Relaxed point defects in PaCu2Si2 (I4/mmm)

Each is one defect in a periodic cell, named by the atoms that it adds and removes. Nearby atoms may have rearranged, and its site needn't be the most stable one. Unless it was free, the lattice is the bulk crystal's, which may come from another functional.

One interstitial H atom (Cu16HPa8Si16, net moment 0.3 μB), relaxed in r2SCAN with the lattice free:
41
Lattice="-7.9379 0 0 0 -7.9464 0 0 0 9.9146" pbc="T T T"
Si -5.944 -5.97 1.124
Si -1.991 -5.97 1.124
Si -5.944 -2.001 1.123
Si -1.99 -2.001 1.123
Cu -3.967 -5.967 2.448
Cu -7.936 -5.931 2.403
Cu -5.949 -3.987 2.438
Cu -1.986 -3.987 2.438
Cu -7.936 -1.979 2.394
Cu -5.948 -0.015 2.427
Cu -1.987 -0.015 2.427
Cu -3.967 -1.995 2.454
Si -7.936 -7.89 3.708
Si -7.936 -3.981 3.739
Si -3.967 -0.004 3.747
Si -3.967 -3.982 3.751
Pa -5.966 -5.976 4.918
Pa -1.969 -5.976 4.918
Pa -5.97 -1.995 4.918
Pa -1.965 -1.995 4.918
H -7.936 -1.654 4.918
Si -7.936 -7.89 6.128
Si -7.936 -3.981 6.097
Si -3.967 -3.982 6.084
Si -3.967 -0.004 6.089
Cu -3.967 -5.967 7.388
Cu -7.936 -5.931 7.433
Cu -5.949 -3.987 7.398
Cu -1.986 -3.987 7.398
Cu -7.936 -1.979 7.442
Cu -3.967 -1.995 7.382
Cu -5.948 -0.015 7.409
Cu -1.987 -0.015 7.409
Si -5.944 -5.97 8.712
Si -1.991 -5.97 8.712
Si -5.944 -2.001 8.712
Si -1.99 -2.001 8.712
Pa -7.936 -3.983 9.875
Pa -3.967 -3.983 9.875
Pa -7.936 -0.005 9.875
Pa -3.967 -0.013 9.875
